Relaxed structures from a DFT study of an adlayer of dmpd on Ru(10-11)

They can include metastable forms and reference structures, such as a clean host or a free molecule. Learned potentials proposed many of the starting structures, and made any amorphous part.

A slab (C42H66Ru96), relaxed in rev-vdW-DF2 with the first 48 atoms held:
204
Lattice="12.7002 0 0 -2.2867 12.4927 0 0 0 27.5" pbc="T T F"
Ru -0.196 1.928 6
Ru 6.154 1.928 6
Ru 1.54 4.01 6
Ru 7.89 4.01 6
Ru 3.275 6.092 6
Ru 9.625 6.092 6
Ru -1.339 8.174 6
Ru 5.011 8.174 6
Ru 0.396 10.256 6
Ru 6.746 10.256 6
Ru 2.132 12.338 6
Ru 8.482 12.338 6
Ru 2.401 1.528 6.343
Ru 8.751 1.528 6.343
Ru 4.136 3.61 6.343
Ru 10.486 3.61 6.343
Ru -0.478 5.692 6.343
Ru 5.872 5.692 6.343
Ru 1.257 7.774 6.343
Ru 7.607 7.774 6.343
Ru 2.993 9.856 6.343
Ru 9.343 9.856 6.343
Ru -1.622 11.938 6.343
Ru 4.728 11.938 6.343
Ru 4.419 1.61 8.058
Ru 10.769 1.61 8.058
Ru -0.196 3.692 8.058
Ru 6.154 3.692 8.058
Ru 1.54 5.774 8.058
Ru 7.89 5.774 8.058
Ru 3.275 7.856 8.058
Ru 9.625 7.856 8.058
Ru -1.339 9.939 8.058
Ru 5.011 9.939 8.058
Ru 0.396 12.021 8.058
Ru 6.746 12.021 8.058
Ru 0.665 1.21 8.401
Ru 7.015 1.21 8.401
Ru 2.401 3.292 8.401
Ru 8.751 3.292 8.401
Ru 4.136 5.374 8.401
Ru 10.486 5.374 8.401
Ru -0.478 7.456 8.401
Ru 5.872 7.456 8.401
Ru 1.257 9.539 8.401
Ru 7.607 9.539 8.401
Ru 2.993 11.621 8.401
Ru 9.343 11.621 8.401
Ru 2.649 1.309 10.103
Ru 9.015 1.273 10.13
Ru 4.401 3.37 10.127
Ru 10.785 3.405 10.145
Ru 6.164 5.474 10.147
Ru 1.503 7.554 10.126
Ru 7.862 7.56 10.12
Ru 3.258 9.648 10.104
Ru 9.608 9.658 10.107
Ru -1.364 11.715 10.125
Ru 5.004 11.706 10.145
Ru -0.211 5.453 10.171
Ru 5.29 0.878 10.482
Ru 11.618 0.89 10.514
Ru 0.659 2.99 10.467
Ru 7.013 2.972 10.471
Ru 2.372 5.09 10.472
Ru 8.758 5.085 10.489
Ru 10.493 7.144 10.541
Ru 4.13 7.159 10.466
Ru -0.499 9.222 10.511
Ru 5.851 9.242 10.495
Ru 1.218 11.307 10.502
Ru 7.637 11.325 10.482
Ru 2.755 3.009 12.087
Ru 9.03 3.063 12.074
Ru 4.453 5.103 12.105
Ru 1.595 9.298 12.14
Ru 7.934 9.299 12.101
Ru 3.295 11.343 12.149
Ru 7.334 0.927 12.172
Ru 1.004 0.968 12.157
Ru 10.75 5.046 12.248
Ru 6.26 7.191 12.227
Ru 9.652 11.389 12.229
Ru -0.127 7.186 12.288
Ru 9.923 0.597 12.424
Ru 5.279 2.608 12.37
Ru 2.442 6.792 12.386
Ru 4.124 8.875 12.414
Ru 3.586 0.563 12.519
Ru 11.63 2.598 12.459
Ru 6.984 4.665 12.53
Ru 8.803 6.861 12.494
Ru 10.536 8.902 12.482
Ru -0.436 10.99 12.541
Ru 0.799 4.68 12.622
Ru 5.894 10.918 12.628
H -1.096 6.539 13.818
C 0.511 2.383 13.907
H 4.188 5.609 13.864
H 7.838 8.975 13.898
C 8.748 3.67 14.014
C 1.16 7.657 13.997
H 4.108 7.986 14.039
C 5.292 8.091 14
H 3.043 11.135 13.978
H 0.956 1.33 14.074
C 5.367 5.529 14.061
C 11.113 7.576 14.08
C 7.093 9.864 14.075
C 2.259 11.993 14.102
C 7.901 0.515 14.178
H 2.155 7.04 14.195
H 9.025 0.698 14.311
H 7.694 4.077 14.264
C 9.783 4.7 14.294
C 1.513 9.075 14.283
C 0.489 10.149 14.276
H -1.693 11.442 14.347
H 5.555 11.876 14.325
C 1.444 3.422 14.393
C 9.121 6.025 14.379
C 9.899 11.284 14.422
H 12.234 2.375 14.465
C 5.82 6.844 14.51
C 5.781 9.415 14.466
C 0.948 11.52 14.529
H 2.995 1.938 14.641
H 5.966 2.454 14.644
C 9.796 7.263 14.611
H 9.824 10.193 14.587
H 8.798 2.784 14.663
H 3.623 3.579 14.695
H 7.586 10.588 14.732
H 5.016 0.242 14.758
H 5.484 4.75 14.831
H 0.603 7.152 14.794
H -0.988 8.135 14.806
C 0.864 4.625 14.926
H 8.182 5.961 14.935
H -0.411 9.9 14.865
C 2.764 2.958 14.97
H -0.219 4.596 14.956
H 10.92 1.23 15.121
C 7.323 1.056 15.472
C 6.396 2.028 15.574
C 10.443 4.417 15.636
H 3.122 8.407 15.623
C 2.308 9.14 15.576
H 11.012 3.48 15.682
H 3.56 5.258 15.719
H 8.624 8.804 15.703
H 4.512 10.698 15.728
C 9.611 11.966 15.744
H -0.674 12.448 15.699
C 9.413 8.054 15.846
C 5.292 9.935 15.808
H 2.688 10.137 15.816
C 0.386 12.176 15.773
C 6.366 6.905 15.917
H 3.236 0.583 16.035
C 11.42 0.721 15.959
H 11.081 5.241 15.96
C 1.434 5.402 16.049
H 2.675 2.99 16.072
H 6.923 7.819 16.13
H 6.967 6.035 16.196
H 10.293 8.591 16.219
C 2.74 5.606 16.335
H 9.634 4.34 16.391
H 1.601 8.863 16.386
H 4.889 9.125 16.429
H 6.138 10.379 16.35
H 8.907 0.078 16.595
H -0.308 6.62 16.587
H 5.485 6.89 16.588
H 9.077 7.369 16.64
H 0.48 11.473 16.622
C 7.896 0.481 16.749
H 7.465 4.162 16.748
H -1.728 10.591 16.772
H 1.042 1.685 16.862
C 6.011 2.629 16.881
C 10.044 11.152 16.951
C 0.435 5.95 17.051
H 4.979 12.157 17.133
C 11.646 1.524 17.195
H 3.016 6.158 17.237
H 9.262 10.41 17.188
H 3.965 2.034 17.258
C 6.658 3.714 17.33
H 7.935 1.244 17.533
C 0.189 1.941 17.49
H 9.695 2.401 17.52
H -0.127 5.132 17.531
C 4.96 1.951 17.717
H 5.173 0.874 17.816
H 0.951 6.521 17.835
H 10.185 11.782 17.838
C 10.5 1.912 18.086
H 6.423 4.165 18.298
H 0.386 2.557 18.372
H 10.058 1.023 18.563
H 4.906 2.394 18.722
H 10.835 2.601 18.876

A slab (C42H66Ru96), relaxed in rev-vdW-DF2 with the first 48 atoms held:
204
Lattice="12.7002 0 0 -2.2867 12.4927 0 0 0 27.5" pbc="T T F"
Ru -0.196 1.928 6
Ru 6.154 1.928 6
Ru 1.54 4.01 6
Ru 7.89 4.01 6
Ru 3.275 6.092 6
Ru 9.625 6.092 6
Ru -1.339 8.174 6
Ru 5.011 8.174 6
Ru 0.396 10.256 6
Ru 6.746 10.256 6
Ru 2.132 12.338 6
Ru 8.482 12.338 6
Ru 2.401 1.528 6.343
Ru 8.751 1.528 6.343
Ru 4.136 3.61 6.343
Ru 10.486 3.61 6.343
Ru -0.478 5.692 6.343
Ru 5.872 5.692 6.343
Ru 1.257 7.774 6.343
Ru 7.607 7.774 6.343
Ru 2.993 9.856 6.343
Ru 9.343 9.856 6.343
Ru -1.622 11.938 6.343
Ru 4.728 11.938 6.343
Ru 4.419 1.61 8.058
Ru 10.769 1.61 8.058
Ru -0.196 3.692 8.058
Ru 6.154 3.692 8.058
Ru 1.54 5.774 8.058
Ru 7.89 5.774 8.058
Ru 3.275 7.856 8.058
Ru 9.625 7.856 8.058
Ru -1.339 9.939 8.058
Ru 5.011 9.939 8.058
Ru 0.396 12.021 8.058
Ru 6.746 12.021 8.058
Ru 0.665 1.21 8.401
Ru 7.015 1.21 8.401
Ru 2.401 3.292 8.401
Ru 8.751 3.292 8.401
Ru 4.136 5.374 8.401
Ru 10.486 5.374 8.401
Ru -0.478 7.456 8.401
Ru 5.872 7.456 8.401
Ru 1.257 9.539 8.401
Ru 7.607 9.539 8.401
Ru 2.993 11.621 8.401
Ru 9.343 11.621 8.401
Ru 2.66 1.288 10.135
Ru 9.03 1.311 10.149
Ru 4.418 3.403 10.126
Ru 10.752 3.388 10.145
Ru -0.235 5.468 10.121
Ru 6.132 5.479 10.128
Ru 1.523 7.572 10.105
Ru 7.873 7.575 10.096
Ru 3.264 9.628 10.147
Ru 9.603 9.644 10.141
Ru -1.37 11.716 10.091
Ru 4.981 11.697 10.148
Ru 5.265 0.887 10.471
Ru 11.636 0.926 10.503
Ru 0.63 2.977 10.489
Ru 7.01 2.992 10.458
Ru 2.389 5.081 10.469
Ru 8.746 5.069 10.527
Ru 10.467 7.142 10.494
Ru 4.118 7.155 10.503
Ru -0.516 9.232 10.509
Ru 5.907 9.247 10.478
Ru 1.254 11.299 10.499
Ru 7.607 11.302 10.509
Ru 7.316 0.957 12.09
Ru 2.72 3.034 12.102
Ru -0.153 7.211 12.131
Ru 6.212 7.209 12.106
Ru 9.665 11.384 12.134
Ru 1.03 0.969 12.198
Ru 9.074 3.003 12.152
Ru 1.548 9.269 12.156
Ru 7.942 9.332 12.235
Ru 3.331 11.339 12.192
Ru 4.532 5.125 12.256
Ru 10.823 5.115 12.291
Ru 3.594 0.551 12.386
Ru 5.274 2.636 12.427
Ru 0.693 4.712 12.383
Ru 2.37 6.792 12.403
Ru 8.809 6.867 12.443
Ru 5.887 10.964 12.417
Ru 9.856 0.545 12.456
Ru 7.081 4.74 12.535
Ru 11.73 2.606 12.564
Ru 4.15 8.812 12.619
Ru 10.551 8.891 12.59
Ru -0.408 10.973 12.556
H 9.864 4.528 13.734
H 6.11 6.895 13.916
C -1.893 12.272 13.88
H 7.137 1.083 14.042
C 8.283 1.196 14.036
H 2.626 3.371 13.952
C 3.784 3.509 13.984
C -0.648 5.489 14.022
C 9.268 5.52 13.996
C 3.559 6.057 14.007
H 1.283 8.999 13.989
H 2.384 5.932 14.052
C 5.373 7.795 14.072
C 4.153 10.927 14.132
H 9.718 11.98 14.069
H 0.335 4.856 14.173
C 0.498 9.844 14.153
C 8.695 2.579 14.285
C 7.629 3.622 14.276
C -0.259 6.904 14.274
C -1.274 7.981 14.34
H 9.331 9.515 14.299
H 3.902 9.824 14.301
H 5.316 10.895 14.251
H -1.239 11.502 14.336
C 0.804 1.084 14.402
C 8.25 9.254 14.443
C 4.16 4.833 14.478
C 8.004 4.991 14.546
C 4.046 7.385 14.465
H 8.217 8.162 14.597
C -0.794 9.318 14.621
H 8.631 0.425 14.741
H 4.878 0.613 14.707
C -0.229 2.08 14.705
H 4.157 2.711 14.651
H 5.874 8.536 14.699
H 11.499 1.563 14.752
H 6.712 3.269 14.78
H 9.823 6.09 14.753
H 0.983 10.553 14.843
H 2.723 0.23 14.896
H 11.526 5 14.863
H 10.537 7.734 14.946
H 8.016 11.936 15.204
C 2.021 0.984 15.287
H 1.635 4.129 15.31
H 2.554 1.924 15.433
C 9.557 2.753 15.517
H 10.279 3.578 15.46
C 0.584 6.975 15.541
C 3.771 11.538 15.464
C 5.262 0.118 15.616
H 1.408 6.258 15.567
H 6.886 6.481 15.723
H 2.807 8.695 15.749
C 7.861 9.897 15.74
H 10.098 1.836 15.754
C 7.623 5.681 15.839
C 3.555 7.895 15.814
H 0.97 7.973 15.761
C 4.74 4.837 15.863
C -1.314 9.921 15.912
C 0.064 2.841 15.977
H 5.524 4.09 15.999
H 10.294 9.869 16.004
C 7.916 11.225 16.036
C 1.037 3.752 16.135
H -1.008 10.963 16.081
H 5.103 5.815 16.185
H 1.691 0.666 16.296
H 8.523 6.149 16.268
H 8.894 2.957 16.379
H -0.091 6.695 16.378
H 3.112 7.083 16.405
H 4.41 8.285 16.381
H 3.916 4.544 16.543
H 6.77 8.219 16.547
H 5.349 10.437 16.462
H 7.243 4.972 16.585
H -0.883 9.327 16.741
C 4.382 10.902 16.693
H 6.254 2.328 16.766
C 4.928 0.685 16.949
C 7.559 8.918 16.856
H 8.532 0.625 16.975
H 1.281 4.142 17.127
H 8.441 8.301 17.097
H 3.727 10.129 17.117
H 11.909 1.274 17.221
C 12.091 2.358 17.249
H 0.852 11.989 17.28
C 5.507 1.816 17.376
H 11.126 2.852 17.432
C 7.926 11.788 17.404
H 4.541 11.655 17.474
C 9.176 0.326 17.809
H 7.238 9.421 17.776
C 1.707 12.393 17.838
H 0.033 2.571 18.116
H 9.622 10.672 18.059
H 9.642 1.229 18.228
C 8.852 11.405 18.302
H 2.232 11.527 18.272
H 5.282 2.244 18.356
H 6.236 12.399 18.59
H 3.617 0.518 18.667
H 8.865 11.822 19.312
